Relaxed structures from a DFT study of the aqueous equilibrium [Co(OH)(H2O)5]²⁺ ⇌ [Co(OH)2(H2O)4]⁺ + H⁺

They can include metastable forms and fragments. Learned potentials proposed many of the starting structures.

A dissolved species (1 Co, 11 H and 6 O atoms, charge +2, singlet), relaxed in B3LYP-D4 in a continuum of water:
18
pbc="F F F"
Co 0.008 0.075 -0.007
O 1.871 -0.045 0.455
O -0.02 1.814 0.566
O -0.049 -1.841 -0.514
O -0.485 -0.444 1.78
O -1.82 0.234 -0.579
O 0.545 0.502 -1.805
H -2.344 -0.577 -0.444
H 0.188 2.395 -0.183
H -0.075 1.099 -2.263
H 2.078 -0.806 1.03
H -0.58 0.351 2.336
H 0.346 -2.446 0.14
H 1.423 0.923 -1.861
H -2.27 0.943 -0.084
H -1.343 -0.905 1.826
H 0.409 -2.022 -1.354
H 2.116 0.753 0.96

A dissolved species (1 Co, 11 H and 6 O atoms, charge +2, singlet), relaxed in B3LYP-D4 in a continuum of water:
18
pbc="F F F"
Co -0.03 0.024 0.06
O -0.058 0.516 1.824
O -1.824 0.614 -0.308
O -0.754 -1.692 0.531
O 1.79 -0.546 0.324
O 0.578 1.786 -0.417
O 0.11 -0.601 -1.817
H -0.932 0.88 2.037
H -2.496 0.208 0.27
H -1.943 1.579 -0.23
H -0.564 -1.893 1.466
H -0.391 -2.43 0.007
H 1.928 -1.5 0.173
H 2.052 -0.381 1.249
H 0.771 2.273 0.407
H 1.408 1.786 -0.929
H -0.593 -0.241 -2.386
H 0.949 -0.384 -2.26

A dissolved species (1 Co, 11 H and 6 O atoms, charge +2, singlet), relaxed in B3LYP-D4 in a continuum of water:
18
pbc="F F F"
Co 0.02 -0.092 -0.012
O -0.719 0.66 -1.623
O -1.08 -1.534 -0.267
O -1.317 0.715 1.109
O 0.839 -0.796 1.58
O 1.402 -0.96 -1.031
O 1.192 1.5 0.149
H -1.337 0.018 -2.021
H 1.371 -1.597 1.419
H -1.459 1.666 0.949
H 1.021 -1.699 -1.542
H -0.816 -2.244 0.34
H 1.459 1.685 1.066
H 0.194 -1.03 2.273
H -2.175 0.276 0.958
H -1.239 1.472 -1.476
H 1.828 -0.369 -1.679
H 0.815 2.33 -0.192

A dissolved species (1 Co, 11 H and 6 O atoms, charge +2, singlet), relaxed in B3LYP-D4 in a continuum of water:
18
pbc="F F F"
Co -0.076 0.04 -0.037
O -0.276 0.793 -1.796
O 0.021 -0.787 1.695
O 1.337 -1.155 -0.749
O -1.374 -1.292 -0.529
O -1.309 1.226 0.619
O 1.282 1.34 0.386
H 2.209 -1.07 -0.324
H -0.694 1.672 -1.738
H -2.197 0.936 0.357
H -0.351 -0.181 2.363
H -1.922 -1.026 -1.29
H 1.893 1.058 1.092
H 0.922 -1.01 1.992
H 0.574 0.922 -2.256
H 1.104 -2.098 -0.691
H 0.851 2.151 0.716
H -1.993 -1.519 0.189

A dissolved species (1 Co, 11 H and 6 O atoms, charge +2, quintet), relaxed in B3LYP-D4 in a continuum of water:
18
pbc="F F F"
Co 0.144 -0.192 0.367
O -0.088 -1.885 -0.869
O 1.683 0.527 -0.824
O -1.593 -0.734 1.304
O 1.248 -0.98 1.523
O 0.035 1.639 1.405
O -1.099 0.793 -1.029
H 0.704 -2.448 -0.911
H -0.309 -1.676 -1.793
H 1.742 1.496 -0.895
H 1.712 0.185 -1.734
H -2.169 -1.368 0.843
H -2.166 -0.02 1.633
H 2.212 -0.946 1.383
H 0.868 1.9 1.833
H -0.216 2.388 0.839
H -0.73 0.921 -1.919
H -1.979 0.4 -1.157

A dissolved species (1 Co, 9 H and 5 O atoms, charge +2, quintet), relaxed in B3LYP-D4 in a continuum of water:
15
pbc="F F F"
Co -0.116 -0.353 -0.182
O 1.892 -0.394 -0.727
O -0.157 1.505 -0.839
O -0.68 -1.646 -1.232
O -1.916 0.054 0.774
O 0.502 -1.018 1.581
H 2.083 -0.029 -1.608
H 2.501 0.058 -0.117
H 0.659 1.98 -1.076
H -0.801 2.151 -0.497
H -0.999 -1.465 -2.138
H -1.846 0.548 1.611
H -2.559 0.545 0.233
H 1.445 -1.064 1.817
H -0.006 -0.871 2.398

A dissolved species (1 Co, 11 H and 6 O atoms, charge +2, quintet), relaxed in B3LYP-D4 in a continuum of water:
18
pbc="F F F"
Co -0.422 -0.089 -0.072
O -0.809 -1.528 1.332
O 1.461 0.098 0.866
O -1.02 1.339 1.356
O 0.496 -1.59 -1.238
O -2.003 -0.188 -0.892
O 0.294 1.398 -1.324
H 1.794 -0.707 1.299
H -2.185 0.36 -1.677
H -0.298 -2.354 1.274
H 1.46 -1.494 -1.318
H 1.037 1.147 -1.899
H -1.632 2.011 1.012
H -0.8 -1.258 2.266
H 0.161 -1.635 -2.149
H 2.19 0.428 0.314
H -0.276 1.832 1.741
H 0.553 2.231 -0.893

A dissolved species (1 Co, 11 H and 6 O atoms, charge +2, quintet), relaxed in B3LYP-D4 in a continuum of water:
18
pbc="F F F"
Co 0.285 0.313 0.11
O -0.598 -0.068 1.984
O -1.121 -1.063 -0.669
O 1.528 -1.298 0.338
O 0.877 0.493 -1.902
O 1.429 1.533 0.73
O -1.22 1.691 -0.258
H 0.044 -0.23 2.696
H -1.198 -0.833 1.994
H -0.984 -1.99 -0.412
H -2.057 -0.869 -0.491
H 1.775 -1.784 -0.468
H 1.267 -1.966 0.996
H 1.839 0.45 -2.037
H 0.499 -0.195 -2.475
H 1.173 2.473 0.767
H -1.516 1.756 -1.182
H -2.024 1.587 0.28

A dissolved species (1 Co, 9 H and 5 O atoms, charge +2, quintet), relaxed in B3LYP-D4 in a continuum of water:
15
pbc="F F F"
Co 0.121 0.361 -0.172
O 2.004 -0.263 0.461
O -0.118 -1.447 -0.919
O 0.652 1.684 -1.201
O -1.93 0.622 -0.429
O -0.18 0.911 1.707
H 2.526 -0.712 -0.227
H 2.01 -0.862 1.228
H -1.004 -1.834 -1.036
H 0.507 -2.166 -0.717
H 0.81 1.554 -2.157
H -2.267 0.316 -1.289
H -2.492 0.193 0.24
H -1.073 0.977 2.09
H 0.434 0.665 2.421

A dissolved species (1 Co, 11 H and 6 O atoms, charge +2, quintet), relaxed in B3LYP-D4 in a continuum of water:
18
pbc="F F F"
Co 0.306 -0.146 -0.297
O -1.258 0.956 0.606
O 0.823 -0.603 1.658
O -0.491 0.491 -2.072
O 1.663 -1.06 -1.006
O -1.061 -1.75 -0.355
O 1.342 1.683 -0.187
H -1.52 0.681 1.501
H -2.081 1.018 0.091
H 0.19 -1.167 2.136
H 1.001 0.157 2.239
H -0.524 1.45 -2.228
H -1.364 0.137 -2.314
H 2.294 -1.53 -0.429
H -0.662 -2.609 -0.133
H -1.814 -1.647 0.252
H 2.25 1.604 0.15
H 0.904 2.334 0.387

A dissolved species (1 Co, 9 H and 5 O atoms, charge +2, quintet), relaxed in B3LYP-D4 in a continuum of water:
15
pbc="F F F"
Co 0.17 0.36 0.119
O -1.053 1.089 -1.404
O 0.796 -1.002 -1.161
O 1.123 1.814 0.375
O 1.009 -0.81 1.619
O -1.485 0.322 1.209
H -0.595 1.246 -2.249
H -1.824 0.535 -1.622
H 1.119 -1.87 -0.862
H 0.361 -1.117 -2.025
H 1.958 1.972 -0.109
H 0.478 -1.577 1.897
H 1.892 -1.162 1.409
H -1.583 -0.259 1.983
H -2.367 0.459 0.82

A dissolved species with 12 outer waters (1 Co, 35 H and 18 O atoms, charge +2, singlet), relaxed in B3LYP-D4 in a continuum of water:
54
pbc="F F F"
Co 0.194 0.461 0.014
O -0.358 0.451 1.81
O -1.447 1.257 -0.574
O -0.571 -1.289 -0.26
O 1.93 -0.294 0.47
O 0.896 2.239 0.216
O 0.824 0.345 -1.835
H -0.614 1.35 2.092
H -2.247 0.68 -0.426
H -1.648 2.124 -0.104
H -1.144 -1.565 0.499
H 0.157 -1.971 -0.365
H 1.999 -1.212 0.095
H 2.064 -0.359 1.451
H 1.44 2.388 1.04
H 1.415 2.544 -0.569
H 0.157 -0.027 -2.479
H 1.162 1.199 -2.189
O 2.117 -5.156 0.425
H 2.784 -5.116 1.129
H 1.342 -5.558 0.849
O 1.595 -2.699 -0.668
H 1.558 -2.805 -1.654
H 1.777 -3.587 -0.275
O 1.959 2.796 -2.198
H 2.911 2.828 -2.386
H 1.57 3.543 -2.682
O -2.206 -1.383 1.884
H -2.205 -1.982 2.645
H -1.554 -0.642 2.072
O 1.199 -2.854 -3.352
H 1.935 -2.559 -3.91
H 0.493 -2.179 -3.483
O -0.643 3.126 2.932
H 0.339 3.141 2.949
H -0.936 3.346 3.829
O -0.782 -0.899 -3.529
H -1.676 -1.167 -3.18
H -0.942 -0.497 -4.396
O -2.089 3.503 0.658
H -1.562 3.485 1.494
H -1.782 4.287 0.178
O -3.197 -1.622 -2.578
H -3.256 -2.577 -2.426
H -3.375 -1.208 -1.701
O -3.59 -0.314 -0.18
H -3.319 -0.774 0.65
H -4.434 0.124 0.009
O 1.846 0.006 3.129
H 0.899 0.115 2.808
H 1.838 -0.63 3.859
O 2.069 2.665 2.57
H 2.895 3.158 2.688
H 2.211 1.768 2.953

A dissolved species with 12 outer waters (1 Co, 35 H and 18 O atoms, charge +2, singlet), relaxed in B3LYP-D4 in a continuum of water:
54
pbc="F F F"
Co -0.179 0.151 -0.28
O -0.017 0.478 1.562
O -1.956 0.907 -0.298
O -0.947 -1.584 0.075
O 1.611 -0.529 -0.294
O 0.475 1.89 -0.757
O -0.341 -0.287 -2.18
H -0.798 0.974 1.852
H -2.643 0.336 0.175
H -1.979 1.801 0.163
H -0.682 -1.932 0.964
H -0.736 -2.282 -0.6
H 1.772 -1.368 -0.807
H 2.071 -0.626 0.589
H 0.617 2.518 0.002
H 1.34 1.853 -1.268
H -0.98 0.317 -2.642
H 0.504 -0.286 -2.702
O -0.472 -3.559 -1.719
H -0.978 -3.451 -2.541
H -0.697 -4.446 -1.394
O -0.316 -1.88 2.66
H 0.467 -2.286 3.061
H -0.074 -0.94 2.41
O -2.325 1.293 -3.061
H -2.477 1.38 -2.098
H -2.074 2.182 -3.358
O -3.856 -0.422 0.932
H -3.55 -0.89 1.752
H -4.219 -1.118 0.364
O -1.981 3.247 0.943
H -1.051 3.474 1.171
H -2.452 3.208 1.79
O 2.713 1.794 -2.167
H 2.567 0.997 -2.729
H 2.789 2.536 -2.786
O 2.002 -0.506 -3.496
H 2 -0.659 -4.453
H 2.21 -1.371 -3.071
O 2.1 -2.659 -1.836
H 1.242 -3.146 -1.849
H 2.784 -3.299 -1.588
O -2.992 -1.606 3.236
H -2.033 -1.806 3.132
H -3.413 -2.461 3.412
O 1.977 1.712 2.732
H 1.197 1.234 2.311
H 1.783 1.745 3.681
O 3.077 -0.702 1.912
H 2.848 0.151 2.347
H 2.8 -1.387 2.54
O 0.749 3.661 1.252
H 1.218 4.487 1.059
H 1.305 3.159 1.896

A dissolved species with 12 outer waters (1 Co, 35 H and 18 O atoms, charge +2, quintet), relaxed in B3LYP-D4 in a continuum of water:
54
pbc="F F F"
Co -0.977 0.401 0.117
O -1.519 -0.677 1.806
O 1.009 0.28 0.79
O -1.086 2.092 1.371
O -0.569 -1.388 -0.949
O -2.667 0.514 -0.497
O -0.207 1.549 -1.463
H 1.066 0.082 1.761
H -2.785 0.758 -1.448
H -1.497 -1.656 1.628
H 0.395 -1.535 -1.102
H 0.658 1.234 -1.848
H -2.039 2.35 1.456
H -0.879 -0.545 2.544
H -1.016 -1.431 -1.843
H 1.604 1.058 0.598
H -0.616 2.861 0.971
H -0.033 2.471 -1.15
O 5.074 2.516 1.232
H 5.697 3.081 0.747
H 5.548 1.678 1.353
O -3.791 2.316 1.335
H -3.693 1.669 0.604
H -4.173 3.107 0.923
O -1.117 -3.213 1.064
H -0.952 -2.829 0.177
H -1.776 -3.942 0.956
O -1.835 -1.487 -3.293
H -2.066 -0.539 -3.432
H -1.259 -1.724 -4.035
O -2.374 1.195 -3.142
H -2.774 1.895 -3.681
H -1.53 1.551 -2.788
O 2.637 2.26 0.018
H 2.749 1.898 -0.886
H 3.538 2.336 0.417
O -2.936 -5.261 0.893
H -2.501 -6.118 0.762
H -3.557 -5.189 0.151
O 2.222 0.827 -2.353
H 2.357 -0.098 -2.045
H 2.445 0.843 -3.296
O 0.442 3.801 -0.101
H 0.495 4.745 -0.311
H 1.367 3.464 -0.005
O 1.047 -3.218 2.762
H 0.309 -3.302 2.11
H 1.851 -3.436 2.266
O 0.761 -0.587 3.303
H 1.108 -0.285 4.155
H 0.965 -1.556 3.223
O 2.155 -1.517 -0.959
H 2.714 -2.278 -0.743
H 2.01 -1.02 -0.124

A dissolved species with 12 outer waters (1 Co, 35 H and 18 O atoms, charge +2, quintet), relaxed in B3LYP-D4 in a continuum of water:
54
pbc="F F F"
Co -1.036 -0.39 -0.287
O -2.173 -1.82 0.697
O 0.499 -0.917 0.976
O -1.507 0.997 1.244
O -0.334 -1.908 -1.601
O -2.405 0.083 -1.35
O 0.248 0.996 -1.217
H 0.857 -1.841 0.965
H -2.192 0.558 -2.187
H -1.837 -2.741 0.602
H 0.65 -2.007 -1.637
H 1.21 0.755 -1.278
H -2.065 1.724 0.856
H -2.304 -1.623 1.66
H -0.634 -1.771 -2.544
H 1.271 -0.315 1.134
H -0.705 1.466 1.606
H 0.2 1.928 -0.875
O 2.848 0.29 -1.32
H 3.437 0.634 -2.008
H 2.81 -0.692 -1.438
O 1.491 -3.438 0.871
H 1.864 -3.869 1.656
H 0.67 -3.93 0.634
O -2.709 3.137 0.111
H -3.162 2.908 -0.715
H -1.816 3.447 -0.163
O 2.647 0.701 1.339
H 3.371 0.34 1.871
H 2.931 0.643 0.394
O -2.554 -0.734 3.135
H -1.897 -0.924 3.822
H -2.196 0.042 2.646
O -1.163 -1.482 -4.108
H -1.159 -0.497 -4.122
H -0.513 -1.752 -4.775
O -1.192 1.205 -3.579
H -1.281 2.057 -4.031
H -0.485 1.31 -2.906
O 0.621 2.398 2.085
H 0.665 2.765 3
H 1.435 1.866 1.935
O -0.948 -4.128 -0.11
H -1.363 -4.929 -0.464
H -0.782 -3.531 -0.876
O 2.359 -2.362 -1.477
H 2.755 -2.978 -2.112
H 2.265 -2.857 -0.629
O -0.004 3.511 -0.274
H 0.552 4.23 -0.609
H 0.308 3.31 0.646
O 0.628 3.484 4.604
H 0.328 2.866 5.29
H 1.498 3.784 4.913
